Relaxed structures: Mo(110) on KCl(001) (rock salt structure)

The metal film is strained to fit the substrate, and the learned potential PET-MAD placed it. DFT then relaxed the substrate's upper half and the film's two nearest planes, with the rest of the film rigid.

The substrate's slab alone (15 Cl and 15 K atoms), relaxed in r2SCAN+rVV10:
30
Lattice="4.4089 0 0 0 22.0446 0 0 0 27.3008" pbc="T T F"
Cl 0 0 5.5
K 2.206 2.204 5.518
Cl 0 4.409 5.5
K 2.206 6.613 5.518
Cl 0 8.818 5.5
K 2.206 11.022 5.518
Cl 0 13.227 5.5
K 2.206 15.431 5.518
Cl 0 17.636 5.5
K 2.206 19.84 5.518
K 0 0 8.635
Cl 2.205 2.204 8.635
K 0 4.409 8.635
Cl 2.205 6.613 8.635
K 0 8.818 8.635
Cl 2.205 11.022 8.635
K 0 13.227 8.635
Cl 2.205 15.431 8.635
K 0 17.636 8.635
Cl 2.205 19.84 8.635
K 2.204 2.204 11.749
K 2.204 6.613 11.749
K 2.204 11.022 11.749
K 2.204 15.431 11.749
K 2.204 19.84 11.749
Cl 0 0 11.773
Cl 0 4.409 11.773
Cl 0 8.818 11.773
Cl 0 13.227 11.773
Cl 0 17.636 11.773

The strained film alone (56 Mo atoms), relaxed in r2SCAN+rVV10:
56
Lattice="4.4089 0 0 0 22.0446 0 0 0 27.3008" pbc="T T F"
Mo 4.396 1.15 14.149
Mo 2.191 2.725 14.149
Mo 4.396 4.3 14.149
Mo 2.191 5.874 14.149
Mo 4.396 7.449 14.149
Mo 2.191 9.023 14.149
Mo 4.396 10.598 14.149
Mo 2.191 12.173 14.149
Mo 4.396 13.747 14.149
Mo 2.191 15.322 14.149
Mo 4.396 16.896 14.149
Mo 2.191 18.471 14.149
Mo 4.396 20.046 14.149
Mo 2.191 21.62 14.149
Mo 2.191 1.151 16.296
Mo 4.395 2.726 16.296
Mo 2.191 4.3 16.296
Mo 4.395 5.875 16.296
Mo 2.191 7.45 16.296
Mo 4.395 9.024 16.296
Mo 2.191 10.599 16.296
Mo 4.395 12.174 16.296
Mo 2.191 13.748 16.296
Mo 4.395 15.323 16.296
Mo 2.191 16.898 16.296
Mo 4.395 18.472 16.296
Mo 2.191 20.047 16.296
Mo 4.395 21.621 16.296
Mo 4.397 1.152 18.516
Mo 2.192 2.727 18.516
Mo 4.397 4.301 18.516
Mo 2.192 5.876 18.516
Mo 4.397 7.451 18.516
Mo 2.192 9.025 18.516
Mo 4.397 10.6 18.516
Mo 2.192 12.174 18.516
Mo 4.397 13.749 18.516
Mo 2.192 15.324 18.516
Mo 4.397 16.898 18.516
Mo 2.192 18.473 18.516
Mo 4.397 20.047 18.516
Mo 2.192 21.622 18.516
Mo 2.192 1.152 20.739
Mo 4.397 2.727 20.739
Mo 2.192 4.301 20.739
Mo 4.397 5.876 20.739
Mo 2.192 7.451 20.739
Mo 4.397 9.025 20.739
Mo 2.192 10.6 20.739
Mo 4.397 12.174 20.739
Mo 2.192 13.749 20.739
Mo 4.397 15.324 20.739
Mo 2.192 16.898 20.739
Mo 4.397 18.473 20.739
Mo 2.192 20.047 20.739
Mo 4.397 21.622 20.739
